Relaxed point defects in InGa7O12 (P-1)

Each is one defect in a periodic cell, named by the atoms that it adds and removes. Nearby atoms may have rearranged, and its site needn't be the most stable one. Unless it was free, the lattice is the bulk crystal's, which may come from another functional.

One O vacancy (Ga42In6O71, charge +2), loosely relaxed in r2SCAN:
119
Lattice="-5.5299 1.9304 8.0028 -6.7356 5.2293 -8.0212 -10.6785 -7.115 -0.0168" pbc="T T T"
O -16.54 -2.497 -6.997
Ga -12.676 0.038 -6.382
Ga -10.732 2.739 -6.384
O -14.477 -0.982 -5.94
Ga -17.803 -1.998 -5.711
In -15.726 0.737 -5.555
O -9.123 2.548 -5.547
O -14.89 -3.779 -5.086
O -11.873 3.366 -5.072
O -17.336 -0.397 -4.921
O -9.685 -0.42 -4.922
O -12.418 0.554 -4.519
Ga -14.29 -2.154 -4.442
Ga -5.703 2.239 -4.408
Ga -13.29 2.278 -4.324
O -6.984 3.857 -4.344
O -7.413 1.374 -3.765
Ga -10.799 0.295 -3.654
O -15.027 1.426 -3.677
Ga -8.723 2.979 -3.714
O -12.675 -2.371 -3.623
Ga -18.442 0.329 -3.615
O -9.621 4.709 -3.575
O -15.393 -1.424 -3.172
O -10.175 1.908 -2.994
O -2.5 1.923 -2.863
O -5.392 2.689 -2.555
O -12.886 2.727 -2.505
In -16.994 -2.554 -2.384
Ga -7.255 0.138 -2.375
In -9.308 -2.601 -2.316
Ga -14.929 0.147 -2.326
O -10.679 -0.866 -2.184
O -18.333 -0.849 -2.162
O -11.26 -3.529 -1.848
Ga -12.368 -1.828 -1.764
O -8.161 3.545 -1.797
Ga -3.861 2.508 -1.702
Ga -9.344 5.213 -1.736
Ga -11.282 2.526 -1.648
O -20.937 -0.177 -1.494
O -13.331 -0.205 -1.533
O -5.632 -0.158 -1.538
O -16.168 0.719 -1.079
O -8.475 0.66 -1.076
O -11.47 -6.454 -0.989
O -13.792 -3.032 -0.986
O -6.215 -2.922 -0.98
O -10.815 4.203 -0.983
Ga -12.06 -4.745 -0.737
O -16.554 -2.003 -0.38
Ga -7.948 2.296 -0.411
Ga -15.622 2.355 -0.406
O -9.017 -2.044 -0.305
Ga -17.564 -0.357 -0.302
Ga -2.317 -0.405 -0.257
Ga -9.979 -0.338 -0.305
O -3.359 1.423 -0.261
O -13.596 5.115 -0.305
O -11.202 1.318 -0.23
O -18.934 1.36 -0.22
O -19.29 -1.361 0.198
O -11.729 -1.305 0.182
O -4.08 -1.263 0.215
Ga -20.432 0.15 0.306
Ga -5.336 0.326 0.311
Ga -12.937 0.37 0.275
O -13.945 2.038 0.267
O -6.238 2.044 0.269
Ga -11.903 4.872 0.35
Ga -14.891 -2.295 0.357
Ga -7.319 -2.273 0.357
O -9.037 2.922 0.95
O -16.73 3.01 0.928
O -12.053 -4.2 1.018
O -14.429 -0.647 1.041
O -6.811 -0.654 1.064
O -9.63 0.205 1.518
O -17.296 0.251 1.497
Ga -11.607 -2.493 1.612
O -2.006 0.192 1.554
O -7.2 -3.563 1.719
Ga -10.543 1.901 1.668
O -11.73 3.626 1.727
Ga -8.603 4.559 1.663
Ga -13.579 -5.217 1.757
O -14.755 -3.518 1.766
O -12.245 0.928 2.134
O -4.595 0.898 2.119
Ga -15.667 -0.086 2.305
In -13.639 2.643 2.261
In -5.965 2.62 2.31
Ga -8.036 -0.106 2.352
O -17.67 -2.672 2.48
O -10.01 -2.687 2.498
O -12.738 -1.885 2.96
O -7.538 1.486 3.134
O -10.228 2.504 3.513
O -13.33 -4.676 3.586
Ga -12.144 -0.245 3.591
Ga -4.502 -0.249 3.618
Ga -14.219 -2.932 3.674
O -7.878 -1.365 3.715
O -15.525 -1.33 3.689
O -15.967 -3.783 4.288
Ga -9.621 -2.175 4.346
Ga -17.264 -2.149 4.26
O -10.53 -0.475 4.449
Ga -8.646 2.218 4.408
O -13.254 0.461 4.875
O -5.575 0.505 4.905
O -11.071 -3.286 5.043
O -13.846 -2.521 5.543
Ga -15.79 -4.999 5.685
In -7.155 -0.663 5.686
O -8.538 1.051 5.866
O -9.061 -1.629 6.236
Ga -10.249 0.058 6.302
Ga -12.207 -2.661 6.354

One Ga vacancy (Ga41In6O72, charge -3), loosely relaxed in r2SCAN:
119
Lattice="-5.5299 1.9304 8.0028 -6.7356 5.2293 -8.0212 -10.6785 -7.115 -0.0168" pbc="T T T"
O -16.551 -2.542 -6.985
Ga -10.803 2.72 -6.398
Ga -12.723 0.049 -6.318
O -13.803 1.633 -6.16
O -14.416 -1.032 -5.894
Ga -17.719 -1.92 -5.678
O -9.175 2.562 -5.56
O -11.872 3.377 -5.049
O -9.652 -0.474 -4.869
O -17.277 -0.301 -4.921
Ga -14.326 -2.206 -4.456
O -12.36 0.502 -4.421
Ga -13.321 2.23 -4.39
Ga -5.719 2.182 -4.309
O -6.95 3.954 -4.309
O -7.423 1.493 -3.827
O -15.098 1.423 -3.709
Ga -8.669 2.963 -3.717
O -12.739 -2.479 -3.56
Ga -10.738 0.289 -3.601
Ga -18.401 0.379 -3.62
O -9.605 4.701 -3.555
O -15.392 -1.452 -3.154
O -10.165 1.923 -2.964
O -7.757 -1.511 -2.929
O -12.912 2.695 -2.527
O -5.216 2.735 -2.533
Ga -14.952 0.157 -2.382
In -16.958 -2.594 -2.323
In -9.398 -2.628 -2.338
O -10.792 -0.9 -2.172
O -18.325 -0.838 -2.187
O -11.263 -3.604 -1.785
O -15.768 3.569 -1.776
O -8.141 3.552 -1.779
Ga -14.318 -4.623 -1.689
Ga -12.441 -1.877 -1.72
Ga -11.308 2.525 -1.656
Ga -9.327 5.231 -1.704
O -20.968 -0.199 -1.555
O -5.659 -0.255 -1.482
O -13.39 -0.208 -1.503
O -16.165 0.702 -1.081
O -13.896 -2.947 -0.991
O -6.223 -2.824 -1.006
Ga -7.329 -1.078 -0.987
O -8.516 0.565 -1.029
O -10.834 4.2 -1.006
Ga -7.927 2.183 -0.498
Ga -11.061 -4.81 -0.372
O -8.964 -1.929 -0.412
Ga -15.636 2.329 -0.387
O -13.558 5.143 -0.367
O -16.642 -1.957 -0.33
Ga -2.3 -0.367 -0.271
Ga -17.661 -0.29 -0.312
Ga -10.039 -0.343 -0.301
O -18.893 1.359 -0.25
O -11.265 1.324 -0.224
O -3.512 1.33 -0.221
O -19.378 -1.293 0.174
O -11.783 -1.293 0.209
O -3.979 -1.287 0.232
Ga -20.602 0.401 0.247
O -6.223 2.104 0.236
O -9.38 -5.114 0.279
Ga -12.981 0.377 0.305
Ga -5.249 0.383 0.262
O -13.97 2.04 0.332
Ga -14.972 -2.279 0.355
Ga -11.901 4.861 0.361
O -6.775 -0.582 0.897
O -9.028 2.897 0.888
O -12.121 -4.098 0.968
O -16.716 2.961 0.959
O -14.466 -0.652 1.061
O -9.666 0.176 1.535
O -17.305 0.263 1.504
O -1.902 0.282 1.512
Ga -8.643 4.566 1.587
Ga -13.572 -5.183 1.672
Ga -11.694 -2.423 1.688
Ga -10.543 1.889 1.653
O -11.714 3.592 1.691
O -14.784 -3.501 1.757
In -8.956 -4.37 2.204
Ga -7.99 -0.232 2.199
O -12.266 0.906 2.173
O -4.555 0.922 2.151
Ga -15.707 -0.092 2.319
In -6.009 2.589 2.273
In -13.618 2.658 2.35
O -17.713 -2.695 2.452
O -10.09 -2.636 2.519
O -9.767 5.207 2.916
O -12.807 -1.795 3.019
O -7.549 1.395 3.067
O -13.278 -4.634 3.524
O -10.236 2.461 3.474
Ga -4.463 -0.261 3.604
Ga -14.232 -2.941 3.676
O -15.608 -1.368 3.68
O -7.892 -1.37 3.686
Ga -12.188 -0.142 3.749
O -15.977 -3.832 4.249
Ga -17.324 -2.235 4.285
Ga -9.647 -2.189 4.338
Ga -8.665 2.128 4.334
O -10.507 -0.461 4.449
O -5.591 0.467 4.863
O -8.053 3.76 5.01
O -11.121 -3.229 5.091
O -13.89 -2.553 5.531
In -7.17 -0.689 5.647
Ga -5.14 2.061 5.66
O -8.526 1.033 5.84
Ga -10.221 0.037 6.331
Ga -12.265 -2.541 6.429
O -6.38 2.601 6.928

One Ga vacancy (Ga41In6O72, charge -2, atomic moments summing to 0.9 μB), loosely relaxed in r2SCAN:
119
Lattice="-5.5299 1.9304 8.0028 -6.7356 5.2293 -8.0212 -10.6785 -7.115 -0.0168" pbc="T T T"
O -16.55 -2.541 -6.975
Ga -10.797 2.716 -6.394
Ga -12.716 0.04 -6.336
O -13.799 1.645 -6.181
O -14.408 -1.018 -5.896
Ga -17.73 -1.939 -5.673
O -9.173 2.546 -5.535
O -11.872 3.381 -5.055
O -9.643 -0.48 -4.856
O -17.278 -0.323 -4.916
Ga -14.315 -2.196 -4.459
O -12.361 0.518 -4.446
Ga -13.321 2.244 -4.389
Ga -5.689 2.184 -4.306
O -6.964 3.912 -4.306
O -7.429 1.476 -3.818
O -15.088 1.418 -3.726
Ga -8.693 2.977 -3.696
O -12.729 -2.469 -3.565
Ga -10.749 0.291 -3.606
Ga -18.403 0.366 -3.621
O -9.616 4.703 -3.547
O -15.396 -1.459 -3.161
O -7.736 -1.499 -2.93
O -10.164 1.914 -2.949
O -12.911 2.698 -2.53
O -5.224 2.72 -2.526
Ga -14.951 0.15 -2.392
In -16.954 -2.599 -2.32
In -9.403 -2.626 -2.343
O -10.785 -0.893 -2.174
O -18.325 -0.849 -2.188
O -11.261 -3.598 -1.784
O -8.145 3.546 -1.776
O -15.774 3.57 -1.782
Ga -14.316 -4.623 -1.687
Ga -12.442 -1.88 -1.722
Ga -9.333 5.238 -1.697
O -20.968 -0.193 -1.554
Ga -11.315 2.53 -1.649
O -5.665 -0.26 -1.474
O -13.384 -0.206 -1.517
O -16.165 0.697 -1.093
O -13.897 -2.947 -0.994
O -6.237 -2.827 -1.018
Ga -7.329 -1.07 -0.977
O -8.511 0.579 -1.029
O -10.836 4.2 -0.994
Ga -7.928 2.205 -0.474
Ga -11.061 -4.81 -0.373
O -8.959 -1.913 -0.421
Ga -15.638 2.323 -0.401
O -13.567 5.136 -0.353
O -16.644 -1.965 -0.329
Ga -2.297 -0.366 -0.269
Ga -17.656 -0.297 -0.316
Ga -10.057 -0.338 -0.302
O -18.887 1.361 -0.254
O -11.266 1.328 -0.22
O -3.514 1.324 -0.22
O -19.377 -1.287 0.176
O -11.78 -1.293 0.208
O -3.989 -1.295 0.231
Ga -20.605 0.405 0.247
O -6.226 2.095 0.246
O -9.375 -5.106 0.274
Ga -12.985 0.373 0.295
Ga -5.239 0.388 0.272
O -13.971 2.037 0.318
Ga -14.971 -2.282 0.355
Ga -11.903 4.864 0.369
O -6.782 -0.583 0.902
O -9.036 2.907 0.898
O -16.716 2.966 0.947
O -12.118 -4.104 0.971
O -14.463 -0.653 1.058
O -9.664 0.182 1.525
O -17.296 0.266 1.497
O -1.913 0.267 1.521
Ga -8.637 4.577 1.59
Ga -13.569 -5.187 1.677
Ga -11.694 -2.43 1.684
Ga -10.544 1.894 1.657
O -11.727 3.596 1.715
O -14.781 -3.503 1.758
In -8.967 -4.379 2.202
Ga -8.001 -0.223 2.213
O -12.268 0.913 2.173
O -4.559 0.92 2.151
Ga -15.703 -0.095 2.316
In -13.63 2.648 2.323
In -6.005 2.595 2.281
O -17.707 -2.689 2.451
O -10.083 -2.634 2.509
O -9.762 5.217 2.917
O -12.803 -1.795 3.016
O -7.55 1.401 3.067
O -13.279 -4.638 3.527
O -10.241 2.455 3.484
Ga -4.47 -0.254 3.607
Ga -14.231 -2.943 3.671
O -15.601 -1.364 3.681
O -7.892 -1.369 3.686
Ga -12.174 -0.148 3.729
O -15.975 -3.826 4.252
Ga -17.322 -2.231 4.284
Ga -9.646 -2.194 4.332
Ga -8.658 2.134 4.337
O -10.507 -0.464 4.453
O -5.596 0.47 4.866
O -8.053 3.766 5.009
O -11.117 -3.238 5.082
O -13.888 -2.539 5.524
In -7.169 -0.687 5.655
Ga -5.142 2.065 5.661
O -8.528 1.035 5.843
Ga -10.207 0.037 6.326
Ga -12.267 -2.564 6.412
O -6.381 2.601 6.933

One In vacancy (Ga42In5O72, charge -3), relaxed in r2SCAN:
119
Lattice="-5.5299 1.9304 8.0028 -6.7356 5.2293 -8.0212 -10.6785 -7.115 -0.0168" pbc="T T T"
O -16.563 -2.51 -6.972
Ga -10.788 2.696 -6.361
Ga -12.774 0.023 -6.32
O -13.708 1.719 -6.228
O -14.296 -1.091 -5.957
Ga -17.748 -1.915 -5.672
O -9.145 2.536 -5.525
O -14.897 -3.792 -5.061
O -11.852 3.346 -5.012
O -17.281 -0.387 -4.9
O -9.652 -0.434 -4.882
Ga -14.283 -2.117 -4.467
O -12.408 0.505 -4.435
Ga -13.396 2.209 -4.374
Ga -5.672 2.256 -4.34
O -6.984 3.848 -4.32
Ga -18.393 0.301 -3.696
O -7.395 1.375 -3.743
Ga -8.712 3.012 -3.705
O -12.693 -2.445 -3.562
Ga -10.793 0.296 -3.634
O -15.021 1.513 -3.612
O -9.646 4.707 -3.524
O -15.351 -1.48 -3.115
O -10.146 1.908 -2.977
O -12.874 2.739 -2.52
O -5.279 2.685 -2.492
Ga -7.267 0.11 -2.372
Ga -14.936 0.169 -2.414
In -16.965 -2.567 -2.349
In -9.306 -2.629 -2.331
O -18.334 -0.856 -2.185
O -10.684 -0.88 -2.185
O -11.213 -3.575 -1.792
O -8.149 3.544 -1.78
Ga -14.344 -4.613 -1.654
Ga -12.388 -1.888 -1.715
Ga -11.287 2.558 -1.672
O -15.825 3.587 -1.732
Ga -9.334 5.289 -1.672
O -20.97 -0.174 -1.519
O -13.344 -0.214 -1.543
O -5.672 -0.219 -1.533
O -11.559 -6.426 -1.059
O -16.153 0.662 -1.081
O -8.502 0.683 -1.11
O -6.285 -2.951 -0.974
O -13.877 -2.948 -0.987
O -10.826 4.216 -0.972
O -8.997 -1.974 -0.368
Ga -15.66 2.301 -0.4
Ga -7.997 2.304 -0.389
Ga -10.945 -4.802 -0.344
O -16.642 -2.007 -0.323
Ga -17.655 -0.31 -0.301
Ga -9.995 -0.334 -0.321
Ga -2.351 -0.346 -0.269
O -18.825 1.341 -0.28
O -11.22 1.346 -0.254
O -13.603 5.15 -0.313
O -3.594 1.307 -0.2
O -9.212 -4.979 0.03
O -19.348 -1.301 0.166
O -11.725 -1.289 0.173
O -4.105 -1.316 0.234
Ga -12.948 0.36 0.249
Ga -5.349 0.311 0.3
Ga -20.641 0.553 0.315
O -13.957 2.029 0.276
O -6.325 2.003 0.315
Ga -7.407 -2.395 0.442
Ga -14.951 -2.266 0.35
Ga -11.908 4.91 0.359
O -12.107 -4.142 0.942
O -6.849 -0.692 1.046
O -14.436 -0.64 1.048
O -16.693 2.943 0.987
O -9.073 2.991 0.952
O -1.981 0.211 1.535
O -17.254 0.26 1.494
O -9.606 0.311 1.45
Ga -11.515 -2.51 1.626
Ga -10.574 1.948 1.648
Ga -8.608 4.664 1.626
Ga -13.577 -5.211 1.669
O -14.803 -3.522 1.737
O -11.756 3.634 1.731
O -12.247 0.917 2.123
O -4.628 0.89 2.162
Ga -8.077 -0.156 2.332
Ga -15.678 -0.085 2.318
In -13.639 2.647 2.269
In -6.001 2.602 2.325
O -9.916 -2.361 2.386
O -17.693 -2.676 2.486
O -12.759 -1.883 2.888
O -7.592 1.466 3.113
O -13.322 -4.675 3.518
O -10.29 2.467 3.517
Ga -14.211 -2.954 3.612
Ga -12.111 -0.288 3.575
Ga -4.52 -0.262 3.643
O -15.551 -1.35 3.678
O -7.86 -1.316 3.745
Ga -9.601 -2.309 4.211
O -15.975 -3.812 4.281
Ga -17.291 -2.211 4.323
Ga -8.699 2.174 4.396
O -10.531 -0.513 4.476
O -13.257 0.452 4.829
O -5.629 0.486 4.906
O -11.091 -3.295 4.994
O -8.078 3.803 5.036
O -13.79 -2.486 5.407
In -7.207 -0.701 5.707
Ga -5.149 2.08 5.708
O -8.582 1.037 5.873
Ga -12.224 -2.692 6.332
Ga -10.287 -0.017 6.332

One In vacancy (Ga42In5O72, charge -2, atomic moments summing to 0.8 μB), loosely relaxed in r2SCAN:
119
Lattice="-5.5299 1.9304 8.0028 -6.7356 5.2293 -8.0212 -10.6785 -7.115 -0.0168" pbc="T T T"
O -16.556 -2.512 -6.979
Ga -10.792 2.697 -6.365
Ga -12.774 0.026 -6.324
O -13.73 1.723 -6.244
O -14.311 -1.077 -5.946
Ga -17.733 -1.914 -5.675
O -9.155 2.536 -5.522
O -14.895 -3.79 -5.064
O -11.867 3.344 -5.019
O -17.252 -0.351 -4.925
O -9.654 -0.438 -4.871
Ga -14.283 -2.12 -4.464
O -12.412 0.51 -4.444
Ga -13.398 2.211 -4.388
Ga -5.67 2.257 -4.345
O -6.983 3.868 -4.315
Ga -18.384 0.305 -3.688
O -7.399 1.39 -3.74
Ga -8.72 3.013 -3.707
O -12.696 -2.45 -3.555
Ga -10.801 0.3 -3.634
O -15.034 1.495 -3.639
O -9.651 4.71 -3.53
O -15.377 -1.471 -3.133
O -10.151 1.908 -2.971
O -12.888 2.726 -2.529
O -5.271 2.685 -2.499
Ga -7.267 0.125 -2.368
Ga -14.937 0.167 -2.417
In -16.96 -2.581 -2.332
In -9.31 -2.606 -2.334
O -18.331 -0.859 -2.194
O -10.698 -0.878 -2.179
O -11.203 -3.577 -1.788
O -8.158 3.551 -1.78
Ga -14.338 -4.613 -1.659
Ga -12.394 -1.887 -1.715
Ga -11.297 2.552 -1.669
O -15.825 3.576 -1.748
Ga -9.343 5.282 -1.685
O -20.976 -0.166 -1.518
O -13.353 -0.219 -1.537
O -5.665 -0.211 -1.544
O -11.546 -6.426 -1.059
O -16.152 0.666 -1.087
O -8.506 0.683 -1.1
O -13.872 -2.951 -0.983
O -6.272 -2.941 -0.987
O -10.832 4.213 -0.976
Ga -10.965 -4.8 -0.359
O -9.003 -1.984 -0.355
Ga -15.659 2.3 -0.396
Ga -7.996 2.307 -0.391
O -16.639 -2.001 -0.32
Ga -17.645 -0.311 -0.305
Ga -9.994 -0.335 -0.32
Ga -2.343 -0.35 -0.265
O -18.832 1.341 -0.28
O -13.6 5.15 -0.32
O -11.22 1.335 -0.246
O -3.582 1.307 -0.204
O -9.216 -4.993 0.076
O -19.356 -1.293 0.166
O -11.728 -1.291 0.184
O -4.097 -1.315 0.228
Ga -5.334 0.327 0.286
Ga -12.96 0.366 0.254
Ga -20.604 0.494 0.313
O -13.96 2.033 0.279
O -6.319 2.012 0.306
Ga -7.384 -2.377 0.427
Ga -14.948 -2.263 0.353
Ga -11.91 4.904 0.363
O -12.092 -4.154 0.955
O -6.832 -0.68 1.031
O -16.701 2.943 0.983
O -9.078 2.978 0.954
O -14.433 -0.643 1.062
O -1.962 0.225 1.538
O -17.259 0.265 1.493
O -9.625 0.259 1.484
Ga -11.56 -2.509 1.617
Ga -8.612 4.654 1.625
Ga -13.588 -5.214 1.668
O -14.79 -3.519 1.74
Ga -10.575 1.935 1.655
O -11.757 3.631 1.736
O -12.254 0.922 2.126
O -4.621 0.891 2.156
Ga -15.681 -0.083 2.322
Ga -8.04 -0.134 2.324
In -5.995 2.613 2.31
In -13.648 2.652 2.271
O -9.933 -2.445 2.41
O -17.691 -2.67 2.479
O -12.745 -1.882 2.917
O -7.583 1.48 3.105
O -13.3 -4.671 3.514
O -10.291 2.463 3.517
Ga -14.212 -2.959 3.63
Ga -12.121 -0.266 3.58
Ga -4.523 -0.266 3.633
O -15.546 -1.351 3.684
O -7.877 -1.318 3.73
O -15.966 -3.815 4.273
Ga -9.59 -2.288 4.278
Ga -17.292 -2.212 4.316
Ga -8.696 2.176 4.391
O -10.53 -0.523 4.46
O -13.255 0.462 4.839
O -5.633 0.481 4.895
O -11.092 -3.286 4.995
O -8.068 3.799 5.035
O -13.811 -2.495 5.448
In -7.201 -0.704 5.705
Ga -5.155 2.072 5.694
O -8.578 1.034 5.866
Ga -12.213 -2.685 6.336
Ga -10.28 0 6.326

One interstitial Ga atom (Ga43In6O72, charge +3), loosely relaxed in r2SCAN:
121
Lattice="-5.5299 1.9304 8.0028 -6.7356 5.2293 -8.0212 -10.6785 -7.115 -0.0168" pbc="T T T"
Ga -12.646 0.106 -6.498
Ga -10.731 2.763 -6.419
O -13.816 1.703 -6.295
O -14.542 -0.995 -5.92
O -9.066 2.725 -5.463
Ga -16.17 -2.053 -5.269
Ga -8.346 4.519 -5.231
O -14.909 -3.559 -5.038
O -17.255 -0.496 -5.027
O -11.846 3.258 -5.034
O -9.734 -0.349 -4.916
O -12.592 0.284 -4.475
Ga -13.704 -1.593 -4.382
Ga -13.392 2.249 -4.362
O -6.806 3.967 -4.356
Ga -5.601 2.233 -4.34
O -15.092 1.396 -3.8
Ga -18.349 0.264 -3.728
O -7.444 1.416 -3.714
O -9.551 4.645 -3.733
Ga -10.926 0.152 -3.605
O -12.438 -2.391 -3.476
Ga -8.848 2.683 -3.387
O -15.296 -1.436 -3.325
O -10.403 1.825 -2.99
O -13.011 2.661 -2.52
O -5.284 2.674 -2.509
Ga -14.946 0.171 -2.389
In -16.882 -2.606 -2.262
In -9.289 -2.635 -2.288
Ga -7.282 0.121 -2.326
O -18.275 -0.917 -2.246
O -10.661 -0.891 -2.105
O -11.167 -3.605 -1.751
O -8.195 3.533 -1.788
Ga -14.321 -4.569 -1.693
O -20.902 -0.185 -1.693
Ga -9.297 5.248 -1.687
Ga -12.327 -1.908 -1.589
O -13.338 -0.199 -1.561
Ga -11.443 2.526 -1.608
O -5.677 -0.2 -1.53
O -16.149 0.702 -1.079
O -8.539 0.756 -1.118
O -10.85 4.212 -1.062
O -13.898 -2.895 -1.02
Ga -11.019 -4.868 -0.39
Ga -2.343 -0.328 -0.372
Ga -15.591 2.345 -0.437
O -16.615 -1.971 -0.308
O -8.952 -1.969 -0.306
Ga -17.615 -0.318 -0.296
Ga -9.972 -0.313 -0.296
O -18.827 1.375 -0.269
O -3.573 1.351 -0.253
Ga -8.021 2.328 -0.304
O -13.611 5.145 -0.311
O -11.235 1.352 -0.203
O -19.339 -1.246 0.137
Ga -20.585 0.448 0.071
O -9.278 -5.044 0.179
O -11.743 -1.258 0.213
O -4.065 -1.282 0.196
Ga -7.257 -2.238 0.336
Ga -12.964 0.396 0.268
Ga -5.293 0.405 0.262
O -13.922 2.099 0.279
O -6.308 2.072 0.28
Ga -11.897 4.922 0.331
Ga -14.92 -2.229 0.374
O -12.082 -4.136 0.934
O -21.993 -0.566 0.93
O -14.462 -0.579 1.049
O -16.622 3.001 0.974
O -9.096 3.074 0.992
O -6.752 -0.63 1.068
O -2.006 0.298 1.413
O -9.588 0.301 1.482
Ga -13.611 -5.131 1.611
Ga -11.665 -2.468 1.624
O -17.343 0.272 1.557
O -14.767 -3.492 1.735
Ga -10.563 1.956 1.663
Ga -8.628 4.76 1.681
O -11.761 3.694 1.77
O -4.611 0.917 2.133
O -12.257 0.962 2.144
In -9.079 -4.363 2.157
Ga -15.686 -0.072 2.348
Ga -8.012 -0.088 2.326
In -13.624 2.659 2.282
In -5.999 2.679 2.271
O -10.036 -2.569 2.444
O -17.692 -2.599 2.489
O -12.776 -1.841 2.942
O -7.52 1.494 3.125
O -13.243 -4.679 3.474
O -10.262 2.487 3.521
Ga -4.587 -0.281 3.554
Ga -12.16 -0.22 3.593
Ga -14.187 -2.958 3.653
O -7.89 -1.355 3.687
O -15.502 -1.341 3.697
O -15.936 -3.817 4.236
Ga -17.214 -2.231 4.332
Ga -9.635 -2.19 4.296
O -10.554 -0.489 4.445
Ga -8.649 2.221 4.372
O -5.588 0.402 4.893
O -13.295 0.493 4.853
O -11.046 -3.336 4.981
O -8.052 3.856 5.005
O -13.795 -2.522 5.48
Ga -5.135 2.037 5.603
In -7.206 -0.683 5.694
O -8.569 1.047 5.828
O -9.084 -1.652 6.213
Ga -12.168 -2.668 6.281
Ga -10.264 0.05 6.285
O -6.363 2.569 6.885
O -11.714 -1.026 7.019

One interstitial Ga atom (Ga43In6O72, charge +1), loosely relaxed in r2SCAN:
121
Lattice="-5.5299 1.9304 8.0028 -6.7356 5.2293 -8.0212 -10.6785 -7.115 -0.0168" pbc="T T T"
O -16.609 -2.527 -6.948
Ga -12.659 0.017 -6.392
Ga -10.66 2.756 -6.394
O -14.312 -1.07 -5.879
Ga -7.299 4.942 -5.695
O -9.06 2.6 -5.535
In -15.828 0.134 -5.092
O -11.843 3.368 -5.102
O -14.887 -3.804 -5.048
O -17.701 -0.532 -4.913
O -9.688 -0.416 -4.895
O -12.434 0.581 -4.548
Ga -14.17 -2.248 -4.387
Ga -13.289 2.301 -4.373
Ga -5.682 2.236 -4.337
O -6.975 3.817 -4.272
O -15.008 1.418 -3.664
O -7.419 1.383 -3.735
Ga -8.725 2.979 -3.656
Ga -18.644 0.265 -3.556
Ga -10.837 0.281 -3.64
O -9.619 4.724 -3.56
O -12.591 -2.405 -3.519
O -15.414 -1.315 -3.302
O -10.191 1.898 -2.998
O -2.514 1.925 -2.96
O -12.896 2.703 -2.535
O -5.271 2.709 -2.51
In -9.29 -2.583 -2.384
Ga -7.276 0.141 -2.382
In -16.954 -2.574 -2.339
Ga -14.857 0.162 -2.251
O -18.353 -0.871 -2.124
O -10.638 -0.872 -2.145
O -8.182 3.558 -1.776
Ga -14.342 -4.564 -1.675
O -11.15 -3.569 -1.733
Ga -11.299 2.536 -1.663
Ga -9.364 5.232 -1.676
Ga -12.323 -1.903 -1.648
O -5.727 -0.278 -1.497
O -20.968 -0.156 -1.536
O -13.246 -0.196 -1.522
O -16.158 0.716 -1.073
O -8.488 0.683 -1.078
O -13.903 -2.879 -1.042
O -10.855 4.206 -0.989
Ga -11.124 -4.865 -0.384
O -16.625 -1.964 -0.354
Ga -7.975 2.325 -0.394
Ga -15.627 2.36 -0.404
O -8.766 -1.975 -0.307
Ga -2.376 -0.375 -0.327
Ga -17.643 -0.323 -0.296
Ga -9.992 -0.257 -0.317
O -3.57 1.32 -0.267
O -13.629 5.119 -0.323
O -11.207 1.342 -0.227
O -18.889 1.37 -0.232
Ga -6.811 -2.034 0.215
O -19.397 -1.279 0.203
O -11.663 -1.328 0.214
O -4.131 -1.327 0.169
Ga -5.264 0.479 0.234
O -6.262 2.137 0.238
Ga -20.597 0.359 0.28
Ga -12.936 0.399 0.29
O -13.943 2.06 0.274
Ga -14.958 -2.261 0.356
Ga -11.932 4.865 0.361
O -9.413 -5.045 0.46
O -12.217 -4.185 0.941
Ga -8.955 -3.298 0.945
O -16.712 3.024 0.939
O -14.408 -0.635 1.045
O -9.058 2.949 0.973
O -6.726 -0.47 1.08
O -9.626 0.211 1.51
O -2.11 0.15 1.49
O -17.264 0.259 1.492
O -7.156 -3.399 1.577
Ga -11.744 -2.539 1.64
Ga -8.62 4.623 1.632
Ga -13.645 -5.227 1.691
O -14.796 -3.483 1.746
Ga -10.559 1.93 1.681
O -11.74 3.622 1.751
O -12.252 0.927 2.12
O -4.631 0.944 2.129
Ga -15.657 -0.08 2.303
Ga -8.024 -0.075 2.348
In -13.641 2.654 2.281
In -6.007 2.665 2.281
O -10.027 -2.879 2.415
O -17.685 -2.611 2.47
O -12.762 -1.886 2.998
O -7.555 1.515 3.121
O -10.297 2.451 3.547
O -13.458 -4.677 3.563
Ga -12.112 -0.24 3.568
Ga -4.478 -0.24 3.58
Ga -14.276 -2.936 3.663
O -7.881 -1.393 3.655
O -15.534 -1.337 3.682
O -16.003 -3.786 4.277
Ga -17.254 -2.209 4.311
Ga -9.591 -2.25 4.325
O -10.475 -0.526 4.355
Ga -8.67 2.249 4.373
O -13.233 0.461 4.844
O -5.602 0.465 4.855
O -11.089 -3.354 4.962
O -13.847 -2.519 5.528
Ga -5.142 2.06 5.641
In -7.145 -0.688 5.679
O -8.549 1.05 5.817
O -9.028 -1.668 6.184
Ga -10.178 0.04 6.2
Ga -12.2 -2.713 6.307
O -11.623 -1.048 6.868
O -6.386 2.551 6.943
